K2S5 (C2/m)

K2S5 was modelled from K2Te5 (C2/m; itself a constructed crystal) by replacing Te by S.

How was it computed?
The geometry is from r2SCAN (VASP, 450 eV cutoff) under symmetry constraints. Single-point runs followed with the hybrid HSE06 (PySCF). Values from PBEsol (VASP) follow a separate relaxation.

Computing times, on virtual CPUs of a shared Intel Xeon server
Method | k-points | One run
r2SCAN (VASP) | 4×4×5 | not given
r2SCAN (GPAW) | 4×4×5 | 3.1 min on 2 CPUs
PBEsol (VASP) | 4×4×5 | not given
MS2 (GPAW) | 4×4×5 | 4.2 min on 2 CPUs
HLE17 (VASP) | 4×4×5 | not given
HSE06 (PySCF) | 2×2×3 | not given
r2SCANh (VASP) | 3×3×3 | not given
One run is the wall time to compute the 7-atom cell from scratch, at fixed geometry with those k-points, plus any analysis of its bands, orbitals and charges, which differs between methods. Semilocal runs correct the energies, forces and stresses of r2SCANh (VASP) for a coarse k-mesh, and a single run's time leaves them out.

A machine-learned potential finds that this structure, once disturbed, distorts and gains at least 87 meV per atom. The HSE06 k-mesh misses a band edge, which was reached by a step of 0.18 eV along the r2SCAN bands. The formation energy's elemental references include the S8 molecule.

What does the calculation predict?
Property | r2SCAN | HSE06 | PBEsol
Band gap (eV) | 1.65 | 2.12 | 1.44
Formation energy (eV/atom) | −0.633 | n/a | −0.572
Volume per atom (Å³) | 24.94 | n/a | 24.08
Bulk modulus (GPa) | 23 | n/a | 22

In r2SCAN the gap is indirect; the valence edge is mainly S p; the conduction edge is mainly S p. Local-orbital LDA in the program SIESTA disagrees on the formation energy, giving −0.837 eV/atom.

What is known of its stability?
At 0 K, PBEsol finds it unstable, with imaginary vibration at the zone centre (down to 102i cm⁻¹).

Where are the atoms?
The crystal is monoclinic (C2/m). Its primitive cell in POSCAR format:
K2S5
1.0
5.1614 -3.9077 0.2279
5.1614 3.9077 0.2279
-2.0987 0 4.2344
K S
2 5
Direct
0.3162 0.3162 0.6519
0.6838 0.6838 0.3481
0 0 0
0.8465 0.2965 0.7253
0.1535 0.7035 0.2747
0.7035 0.1535 0.2747
0.2965 0.8465 0.7253